Relaxed surfaces of SnMg6Pd3 (P4/mmm)

Miller indices refer to the conventional cell with roughly a = 3.1 Å, c = 18.9 Å. A slab's termination, or an adsorbate's site, needn't be the most stable one. Unless it was free, the lattice is the bulk crystal's, which may come from another functional.

A (001) slab (6 Mg, 3 Pd and 1 Sn atoms), relaxed in r2SCAN with the first 5 atoms held:
10
Lattice="3.1388 0 0 0 3.1388 0 0 0 30.9417" pbc="T T F"
Mg 0 0 12.698
Pd 1.569 1.569 14.302
Mg 0 0 15.906
Pd 1.569 1.569 17.515
Mg 0 0 19.101
Mg 1.569 1.569 7.378
Mg 0 0 9.567
Pd 1.569 1.569 11.088
Mg 1.569 1.569 21.463
Sn 0 0 23.729

A (001) slab (6 Mg, 3 Pd and 1 Sn atoms), relaxed in r2SCAN with the first 5 atoms held:
10
Lattice="3.1388 0 0 0 3.1388 0 0 0 30.9364" pbc="T T F"
Pd 1.569 1.569 11.959
Mg 0 0 13.563
Pd 1.569 1.569 15.172
Mg 0 0 16.758
Mg 1.569 1.569 19.101
Mg 0 0 7.286
Pd 1.569 1.569 8.751
Mg 0 0 10.396
Sn 0 0 21.377
Mg 1.569 1.569 23.682

A (001) slab (24 Mg, 12 Pd and 4 Sn atoms), relaxed in r2SCAN:
40
Lattice="4.439 0 0 0 8.8779 0 0 0 33.2793" pbc="T T F"
Sn 0 0.089 7.48
Sn 2.219 2.13 7.48
Mg 2.219 4.433 9.527
Mg 0 6.665 9.527
Mg 0 2.265 9.616
Mg 2.219 8.832 9.616
Mg 0 4.455 11.85
Mg 2.219 6.643 11.85
Mg 2.219 2.238 11.889
Mg 0 8.859 11.889
Pd 2.219 0.001 13.426
Pd 0 2.218 13.426
Pd 2.219 4.445 13.428
Pd 0 6.652 13.428
Mg 0 0.003 15.044
Mg 2.219 2.217 15.044
Mg 0 4.433 15.036
Mg 2.219 6.664 15.036
Pd 2.219 0.001 16.65
Pd 0 2.219 16.65
Pd 2.219 4.44 16.63
Pd 0 6.658 16.63
Mg 2.219 2.226 18.243
Mg 0 4.442 18.235
Mg 2.219 6.656 18.235
Mg 0 8.872 18.243
Pd 2.219 0.006 19.851
Pd 0 2.213 19.851
Pd 2.219 4.44 19.854
Pd 0 6.657 19.854
Mg 0 0.016 21.43
Mg 2.219 2.204 21.43
Mg 0 4.42 21.39
Mg 2.219 6.677 21.39
Mg 2.219 4.393 23.663
Mg 0 6.704 23.663
Mg 0 2.226 23.752
Mg 2.219 8.872 23.752
Sn 0 4.528 25.8
Sn 2.219 6.569 25.8
